Relaxed structures from a DFT study of a 4-layer stack of WS2 in AbA BcB AbA BcB stacking; sites lettered from the bottom, anions in capitals

They can include metastable forms, forms that only their symmetry keeps from distorting, and reference structures, such as a clean host or a free molecule. Many lattices were held, and may come from another functional.

A free-standing sheet (8 S and 4 W atoms), relaxed in r2SCAN+rVV10:
12
Lattice="2.7482 -1.5867 0 2.7482 1.5867 0 0 0 37" pbc="T T F"
S 0 0 7.55
W 1.832 0 9.115
S 0 0 10.68
S 1.832 0 13.809
W 3.664 0 15.374
S 1.832 0 16.939
S 0 0 20.061
W 1.832 0 21.625
S 0 0 23.19
S 1.832 0 26.321
W 3.664 0 27.885
S 1.832 0 29.45

A free-standing sheet (8 S and 4 W atoms), relaxed in rev-vdW-DF2:
12
Lattice="2.7455 -1.5851 0 2.7455 1.5851 0 0 0 37" pbc="T T F"
S 0 0 7.607
W 1.83 0 9.185
S 0 0 10.765
S 1.83 0 13.816
W 3.661 0 15.395
S 1.83 0 16.975
S 0 0 20.025
W 1.83 0 21.604
S 0 0 23.184
S 1.83 0 26.236
W 3.661 0 27.815
S 1.83 0 29.393

A free-standing sheet (8 S and 4 W atoms), relaxed in LDA:
12
Lattice="2.7114 -1.5654 0 2.7114 1.5654 0 0 0 37" pbc="T T F"
S 0 0 7.83
W 1.808 0 9.394
S 0 0 10.961
S 1.808 0 13.897
W 3.615 0 15.463
S 1.808 0 17.029
S 0 0 19.97
W 1.808 0 21.536
S 0 0 23.103
S 1.808 0 26.041
W 3.615 0 27.607
S 1.808 0 29.172
